Relaxed structures: I4/mmm Tb2O2Te(103) on Fm-3m SnF3(110)

3 cells of Tb2O2Te(103) on 2 of SnF3(110), with [33-1] along [1-1-2]; the film is strained by +4.5% and +1.5% in the plane and −2.0% along its normal. The learned potential PET-MAD placed the film on the substrate, for up to three pairs of terminations. DFT then relaxed up to 6 Å on each side of the interface, with the rest of the substrate held and the rest of the film rigid, and the same atoms of each slab alone.

The interface (72 F, 48 O, 24 Sn, 48 Tb and 24 Te atoms), relaxed in r2SCAN+rVV10:
216
Lattice="6.1395 8.6826 0 -6.1395 8.6826 0 0 0 53.76" pbc="T T F"
F -4.546 8.794 7.272
F -1.598 8.787 7.255
F 1.594 8.794 7.272
F 4.541 8.787 7.255
Sn -3.07 12.769 8.171
Sn 3.069 12.769 8.171
F -3.071 6.513 8.297
F 3.069 6.513 8.297
Sn -3.066 8.507 8.436
Sn 3.074 8.507 8.436
F -3.055 10.411 9.064
F 3.085 10.411 9.064
F -1.422 4.35 9.356
F -1.422 13.032 9.356
F 1.82 4.379 9.77
F 1.82 13.062 9.77
F -4.531 8.11 9.924
F -1.59 8.113 9.915
F 1.608 8.11 9.924
F 4.55 8.113 9.915
F 0.009 1.575 10.63
F 0.009 10.258 10.63
Sn 0.027 4.064 11.12
Sn 0.026 12.747 11.12
Sn 0.003 8.391 11.156
Sn 0.003 17.074 11.156
F -0.001 6.446 11.383
F -0.001 15.129 11.383
F -4.737 8.683 12.54
F -1.402 8.683 12.54
F 1.402 8.683 12.54
F 4.737 8.683 12.54
F -1.667 4.341 12.805
F 1.667 4.341 12.805
F -1.667 13.024 12.805
F 1.667 13.024 12.805
Sn -3.07 4.341 14.207
Sn 3.07 4.341 14.207
F -3.07 6.324 14.207
F 3.07 6.324 14.207
Sn -3.07 8.683 14.207
Sn 3.07 8.683 14.207
F -3.07 11.041 14.207
F 3.07 11.041 14.207
F -1.667 4.341 15.61
F 1.667 4.341 15.61
F -1.667 13.024 15.61
F 1.667 13.024 15.61
F -4.737 8.683 15.875
F -1.402 8.683 15.875
F 1.402 8.683 15.875
F 4.737 8.683 15.875
Sn 0 0 17.277
F 0 1.983 17.277
Sn 0 4.341 17.277
F 0 6.699 17.277
Sn 0 8.683 17.277
F 0 10.666 17.277
Sn 0 13.024 17.277
F 0 15.382 17.277
F -4.737 8.683 18.679
F -1.402 8.683 18.679
F 1.402 8.683 18.679
F 4.737 8.683 18.679
F -1.667 4.341 18.945
F 1.667 4.341 18.945
F -1.667 13.024 18.945
F 1.667 13.024 18.945
F 2.975 6.44 19.948
F 3.452 11.079 20.19
Sn -3.041 4.344 20.315
Sn 3.051 4.533 20.305
Sn 2.996 8.886 20.325
F -3.135 6.31 20.445
Sn -3.215 8.754 20.549
F -3.181 11.301 20.691
F 1.059 10.026 20.897
F 1.396 4.899 21.594
F -1.411 4.617 21.662
F 2.037 12.708 21.884
F -2.035 13.59 21.89
F 0.251 2.418 22.026
F -5.073 8.321 22.047
F -1.474 8.895 21.984
F 4.385 9.285 22.179
F -0.564 11.505 22.578
Sn 0.323 9.653 22.785
Sn 0.098 4.13 22.905
Sn -0.015 13.545 23.176
Sn -0.243 0.383 23.499
F 0.031 5.865 23.825
F 4.76 7.256 23.955
F -1.229 3.389 24.181
F 1.51 3.564 24.157
F 1.126 12.197 24.472
F -1.531 13.042 24.689
O 2.234 5.921 25.707
O 0.337 14.663 25.747
O -1.966 5.847 25.811
Te -3.517 9.469 25.774
Tb 4.291 6.585 26.033
Te -0.704 9.478 26.088
Tb 0.17 6.437 26.155
Tb 2.354 3.868 26.31
Te 2.911 9.497 26.251
Tb -1.966 3.738 26.352
Tb 0.147 12.557 26.435
Tb -3.872 6.526 26.578
O 0.18 4.339 26.921
O 2.203 13.098 27.176
O -1.863 13.28 27.2
O -1.844 3.213 28.541
O 2.235 3.192 28.488
O 0.171 11.909 28.62
Te -0.005 15.753 29.016
Tb -3.918 9.74 29.149
Tb 4.24 9.75 29.142
Tb 0.204 3.957 29.179
Te 1.882 6.835 29.16
Te -2.095 6.898 29.199
Tb 0.187 9.746 29.156
Tb 2.237 12.615 29.32
Tb -1.892 12.651 29.296
O 0.181 1.807 29.826
O -1.884 10.465 29.844
O 2.222 10.47 29.882
O -3.934 9.178 31.289
O 0.159 9.178 31.289
O 4.252 9.178 31.289
Tb -3.934 7.06 31.919
Tb 0.159 7.06 31.919
Tb 4.252 7.06 31.919
Tb 0.161 1.211 32.038
Te -1.884 4.129 31.982
Te 2.209 4.129 31.982
Tb -1.886 9.893 32.038
Tb 2.207 9.893 32.038
Te 0.162 12.811 31.982
O -1.888 7.776 32.668
O 2.205 7.776 32.668
O 0.158 16.458 32.668
O -3.934 6.447 34.079
O 0.159 6.447 34.079
O 4.252 6.447 34.079
Tb 0.159 4.329 34.71
Tb -1.887 13.012 34.71
Tb 2.206 13.012 34.71
Tb -1.886 7.163 34.829
Tb 2.207 7.163 34.829
Te -3.931 10.081 34.773
Te 0.162 10.081 34.773
Te 4.255 10.081 34.773
Tb 0.161 15.846 34.829
O -1.888 5.045 35.459
O 2.205 5.045 35.459
O 0.158 13.728 35.459
O 0.159 3.717 36.87
O -1.887 12.4 36.87
O 2.206 12.399 36.87
Tb 0.159 1.599 37.5
Tb -1.887 10.281 37.5
Tb 2.206 10.281 37.5
Tb -1.886 4.433 37.619
Tb 2.207 4.433 37.619
Te -3.931 7.35 37.563
Te 0.162 7.35 37.563
Te 4.255 7.35 37.563
Tb 0.161 13.115 37.619
O -3.935 10.997 38.249
O 0.158 10.997 38.249
O 4.252 10.997 38.249
O 0.159 0.987 39.66
O -1.887 9.669 39.66
O 2.206 9.669 39.66
Tb -1.887 7.551 40.291
Tb 2.206 7.551 40.291
Tb 0.159 16.234 40.291
Te 0.162 4.62 40.354
Tb -3.932 10.385 40.41
Tb 0.161 10.385 40.41
Tb 4.254 10.385 40.41
Te -1.884 13.303 40.354
Te 2.209 13.303 40.354
O -3.935 8.267 41.04
O 0.158 8.267 41.04
O 4.252 8.267 41.04
O -1.887 6.933 42.413
O 2.206 6.933 42.413
O 0.159 15.616 42.413
Tb -1.889 4.811 42.978
Tb 2.204 4.811 42.978
Tb 0.157 13.493 42.978
Te 0.166 1.83 43.169
Tb -3.934 7.674 43.202
Tb 0.159 7.674 43.202
Tb 4.252 7.674 43.202
Te -1.881 10.512 43.169
Te 2.212 10.512 43.169
O 0.159 5.497 43.688
O -1.888 14.18 43.688
O 2.205 14.18 43.688
O -1.888 4.24 45.16
O 2.205 4.24 45.16
O 0.158 12.923 45.16
Tb 0.158 5.018 45.795
Tb -3.941 10.868 45.833
Tb 0.152 10.868 45.833
Tb 4.245 10.868 45.833
Tb -1.889 13.7 45.795
Tb 2.204 13.7 45.795
Te -1.889 7.707 45.941
Te 2.204 7.707 45.941
Te 0.158 16.39 45.941
O 0.16 2.91 46.494
O -1.886 11.593 46.494
O 2.207 11.593 46.494

The strained slab of I4/mmm Tb2O2Te(103) alone (48 O, 48 Tb and 24 Te atoms), relaxed in r2SCAN+rVV10:
120
Lattice="6.1395 8.6826 0 -6.1395 8.6826 0 0 0 34.56" pbc="T T F"
O -1.919 5.91 6.893
O 2.174 5.91 6.893
O 0.128 14.592 6.893
Te 0.298 1.087 7.483
Tb -3.926 6.647 7.547
Tb 0.167 6.647 7.547
Tb 4.26 6.647 7.547
Te -1.748 9.77 7.482
Te 2.345 9.77 7.483
Tb -1.906 3.789 7.603
Tb 2.187 3.789 7.603
Tb 0.14 12.472 7.603
O 0.132 4.572 8.234
O -1.914 13.254 8.234
O 2.179 13.254 8.234
O -1.903 3.349 9.732
O 2.19 3.349 9.732
O 0.144 12.032 9.732
Tb -3.952 9.844 10.235
Tb 0.141 9.844 10.235
Tb 4.234 9.844 10.235
Te -2.27 6.965 10.275
Te 1.823 6.965 10.275
Te -0.223 15.648 10.275
Tb 0.144 4.042 10.445
Tb -1.903 12.725 10.445
Tb 2.19 12.725 10.445
O 0.135 1.899 11.019
O -1.911 10.581 11.019
O 2.182 10.581 11.019
O -3.98 9.263 12.417
O 0.113 9.263 12.417
O 4.206 9.263 12.417
Tb -3.981 7.145 13.047
Tb 0.112 7.145 13.047
Tb 4.205 7.145 13.047
Te -1.931 4.213 13.111
Te 2.162 4.213 13.111
Te 0.116 12.896 13.111
Tb 0.114 1.296 13.166
Tb -1.933 9.978 13.166
Tb 2.161 9.978 13.166
O -1.935 7.861 13.796
O 2.158 7.861 13.796
O 0.112 16.543 13.796
O -3.98 6.532 15.208
O 0.113 6.532 15.208
O 4.206 6.532 15.208
Tb 0.112 4.414 15.838
Tb -1.934 13.097 15.838
Tb 2.159 13.097 15.838
Te -3.978 10.166 15.901
Te 0.116 10.166 15.901
Te 4.209 10.166 15.901
Tb -1.933 7.248 15.957
Tb 2.161 7.248 15.957
Tb 0.114 15.93 15.957
O -1.935 5.13 16.587
O 2.158 5.13 16.587
O 0.112 13.813 16.587
O 0.113 3.802 17.998
O -1.934 12.484 17.998
O 2.159 12.484 17.998
Tb 0.112 1.684 18.629
Tb -1.934 10.366 18.629
Tb 2.159 10.366 18.629
Tb -1.932 4.517 18.748
Tb 2.16 4.517 18.748
Te -3.978 7.435 18.692
Te 0.116 7.435 18.692
Te 4.209 7.435 18.692
Tb 0.114 13.2 18.748
O -3.981 11.082 19.377
O 0.112 11.082 19.377
O 4.205 11.082 19.377
O 0.113 1.071 20.789
O -1.934 9.754 20.789
O 2.159 9.754 20.789
Tb -1.934 7.636 21.419
Tb 2.159 7.636 21.419
Tb 0.112 16.318 21.419
Te 0.116 4.705 21.482
Tb -3.979 10.47 21.538
Tb 0.114 10.47 21.538
Tb 4.207 10.47 21.538
Te -1.931 13.387 21.482
Te 2.162 13.387 21.482
O -3.981 8.352 22.168
O 0.112 8.352 22.168
O 4.205 8.352 22.168
O -1.934 7.018 23.541
O 2.159 7.018 23.541
O 0.113 15.701 23.541
Tb -1.936 4.896 24.106
Tb 2.157 4.896 24.106
Tb 0.111 13.578 24.106
Te 0.119 1.915 24.297
Tb -3.98 7.759 24.33
Tb 0.113 7.759 24.33
Tb 4.206 7.759 24.33
Te -1.928 10.597 24.297
Te 2.166 10.597 24.297
O 0.112 5.582 24.817
O -1.934 14.265 24.817
O 2.159 14.265 24.817
O -1.935 4.325 26.289
O 2.158 4.325 26.289
O 0.112 13.008 26.289
Tb 0.111 5.103 26.924
Tb -1.935 13.785 26.924
Tb 2.158 13.785 26.924
Tb -3.987 10.953 26.961
Tb 0.106 10.953 26.961
Tb 4.199 10.953 26.961
Te -1.936 7.792 27.069
Te 2.158 7.792 27.069
Te 0.111 16.474 27.069
O 0.113 2.995 27.623
O -1.933 11.677 27.623
O 2.16 11.677 27.623
